Relaxed structures from a DFT study of these cases:
- P in place of one Ni atom 1.4 Å below the Al-terminated NiAl(100) surface
- P in place of one Ni atom 4.3 Å below the Al-terminated NiAl(100) surface

They can include metastable forms, forms that only their symmetry keeps from distorting, and reference structures, such as a clean host or a free molecule. Many lattices were held, and may come from another functional. Learned potentials proposed many of the starting structures, and made any amorphous part.

A slab (40 Al, 31 Ni and 1 P atoms), relaxed in rev-vdW-DF2 with the first 24 atoms held:
72
Lattice="8.1419 0 0 0 8.1419 0 0 0 25" pbc="T T F"
Al 2.035 0 5.5
Al 6.106 0 5.5
Al 0 2.035 5.5
Al 4.071 2.035 5.5
Al 2.035 4.071 5.5
Al 6.106 4.071 5.5
Al 0 6.106 5.5
Al 4.071 6.106 5.5
Ni 0 0 6.939
Ni 4.071 0 6.939
Ni 2.035 2.035 6.939
Ni 6.106 2.035 6.939
Ni 0 4.071 6.939
Ni 4.071 4.071 6.939
Ni 2.035 6.106 6.939
Ni 6.106 6.106 6.939
Al 2.035 0 8.379
Al 6.106 0 8.379
Al 0 2.035 8.379
Al 4.071 2.035 8.379
Al 2.035 4.071 8.379
Al 6.106 4.071 8.379
Al 0 6.106 8.379
Al 4.071 6.106 8.379
Ni 8.136 0.003 9.837
Ni 2.035 2.037 9.844
Ni 6.119 2.048 9.839
Ni 0.005 4.076 9.796
Ni 4.075 4.065 9.837
Ni 2.022 6.093 9.837
Ni 6.109 6.105 9.843
Ni 4.067 8.138 9.842
Al 6.093 0.013 11.257
Al 4.084 2.022 11.257
Al 0.01 2.086 11.27
Al 2.01 4.061 11.274
Al 6.157 4.081 11.27
Al 4.053 6.103 11.253
Al 8.132 6.081 11.274
Al 2.033 8.123 11.253
Ni 8.131 0.038 12.596
Ni 4.109 4.059 12.596
Ni 2.049 1.994 12.703
Ni 6.141 2.07 12.718
Ni 2.004 6.075 12.714
Ni 6.065 6.12 12.703
Ni 4.053 8.124 12.677
Ni 0.025 4.095 12.899
Al 6.089 0.034 14.142
Al 4.106 2.017 14.141
Al 2.251 3.973 14.109
Al 4.022 6.08 14.148
Al 8.045 6.322 14.109
Al 2.01 8.093 14.148
Al 0.026 1.931 14.155
Al 6.002 4.096 14.154
P 0.153 4.224 15.345
Ni 4.062 8.133 15.525
Ni 1.857 5.927 15.588
Ni 2.148 1.889 15.65
Ni 6.081 2.009 15.659
Ni 5.96 6.218 15.651
Ni 8.076 0.068 15.837
Ni 4.139 4.006 15.836
Al 0.045 2.184 17.037
Al 6.254 4.116 17.037
Al 3.954 6.124 16.997
Al 2.054 8.023 16.996
Al 5.996 0.026 17.1
Al 4.097 1.925 17.098
Al 2.044 3.972 17.145
Al 8.044 6.114 17.145

A slab (40 Al, 31 Ni and 1 P atoms), relaxed in rev-vdW-DF2 with the first 24 atoms held:
72
Lattice="8.1419 0 0 0 8.1419 0 0 0 25" pbc="T T F"
Al 2.035 0 5.5
Al 6.106 0 5.5
Al 0 2.035 5.5
Al 4.071 2.035 5.5
Al 2.035 4.071 5.5
Al 6.106 4.071 5.5
Al 0 6.106 5.5
Al 4.071 6.106 5.5
Ni 0 0 6.939
Ni 4.071 0 6.939
Ni 2.035 2.035 6.939
Ni 6.106 2.035 6.939
Ni 0 4.071 6.939
Ni 4.071 4.071 6.939
Ni 2.035 6.106 6.939
Ni 6.106 6.106 6.939
Al 2.035 0 8.379
Al 6.106 0 8.379
Al 0 2.035 8.379
Al 4.071 2.035 8.379
Al 2.035 4.071 8.379
Al 6.106 4.071 8.379
Al 0 6.106 8.379
Al 4.071 6.106 8.379
Ni 0 0 9.822
Ni 2.036 2.034 9.841
Ni 6.105 2.034 9.84
Ni 0 4.071 9.829
Ni 4.071 4.071 9.822
Ni 2.037 6.107 9.841
Ni 6.105 6.107 9.84
Ni 4.071 0 9.853
Al 2.027 0 11.266
Al 6.116 0 11.265
Al 0 2.032 11.255
Al 4.071 2.044 11.266
Al 2.039 4.071 11.255
Al 6.103 4.071 11.255
Al 0 6.11 11.255
Al 4.071 6.098 11.265
Ni 4.071 0 12.638
Ni 0 0 12.69
Ni 2.016 2.055 12.695
Ni 6.126 2.055 12.695
Ni 0 4.071 12.669
Ni 4.071 4.071 12.69
Ni 2.017 6.087 12.695
Ni 6.126 6.087 12.695
Al 2.015 0 14.109
Al 6.128 0 14.109
Al 4.071 2.057 14.109
Al 4.071 6.085 14.109
Al 0 2.064 14.159
Al 2.008 4.071 14.159
Al 6.135 4.071 14.159
Al 0.001 6.079 14.159
Ni 4.071 0 15.455
Ni 2.063 2.009 15.606
Ni 6.08 2.008 15.607
Ni 2.063 6.134 15.607
Ni 6.08 6.134 15.607
Ni 0 0 15.754
Ni 4.072 4.071 15.753
Al 0.001 2.111 16.903
Al 1.961 4.071 16.903
Al 6.183 4.071 16.902
Al 0.001 6.031 16.903
Al 2.101 0.001 16.998
Al 6.042 0 16.998
Al 4.071 1.971 16.997
Al 4.072 6.172 16.998
P 0.001 4.071 18.392

A slab (40 Al, 31 Ni and 1 P atoms), relaxed in rev-vdW-DF2 with the first 24 atoms held:
72
Lattice="8.1419 0 0 0 8.1419 0 0 0 25" pbc="T T F"
Al 2.035 0 5.5
Al 6.106 0 5.5
Al 0 2.035 5.5
Al 4.071 2.035 5.5
Al 2.035 4.071 5.5
Al 6.106 4.071 5.5
Al 0 6.106 5.5
Al 4.071 6.106 5.5
Ni 0 0 6.939
Ni 4.071 0 6.939
Ni 2.035 2.035 6.939
Ni 6.106 2.035 6.939
Ni 0 4.071 6.939
Ni 4.071 4.071 6.939
Ni 2.035 6.106 6.939
Ni 6.106 6.106 6.939
Al 2.035 0 8.379
Al 6.106 0 8.379
Al 0 2.035 8.379
Al 4.071 2.035 8.379
Al 2.035 4.071 8.379
Al 6.106 4.071 8.379
Al 0 6.106 8.379
Al 4.071 6.106 8.379
Ni 0 0 9.743
Ni 4.071 0 9.829
Ni 0 4.071 9.829
Ni 2.014 2.014 9.866
Ni 6.128 2.014 9.866
Ni 4.071 4.071 9.85
Ni 2.014 6.128 9.866
Ni 6.128 6.128 9.866
Al 2.034 0 11.268
Al 6.107 0 11.268
Al 0 2.035 11.267
Al 4.071 2.04 11.273
Al 2.041 4.071 11.273
Al 6.101 4.071 11.273
Al 0 6.108 11.268
Al 4.071 6.101 11.273
Ni 4.071 -0.001 12.657
Ni 2.06 2.06 12.735
Ni 6.082 2.059 12.735
Ni 0 4.072 12.656
Ni 4.071 4.071 12.703
Ni 2.06 6.081 12.735
Ni 6.082 6.081 12.735
P -0.001 0.002 12.938
Al 2.219 -0.001 14.249
Al 4.071 2.043 14.195
Al 0 2.22 14.249
Al 2.044 4.071 14.196
Al 6.098 4.071 14.196
Al 0 5.923 14.249
Al 4.071 6.098 14.196
Al 5.922 8.141 14.249
Ni -0.001 0.001 15.296
Ni 4.071 4.07 15.643
Ni 2.028 2.028 15.672
Ni 6.114 2.028 15.672
Ni 2.028 6.114 15.673
Ni 6.113 6.113 15.673
Ni 0.001 4.072 15.937
Ni 4.07 8.14 15.937
Al 1.923 0 17.073
Al 6.218 0 17.073
Al 0 1.924 17.073
Al 4.071 2.074 17.075
Al 2.076 4.071 17.076
Al 6.067 4.07 17.076
Al 4.071 6.065 17.076
Al -0.001 6.219 17.073
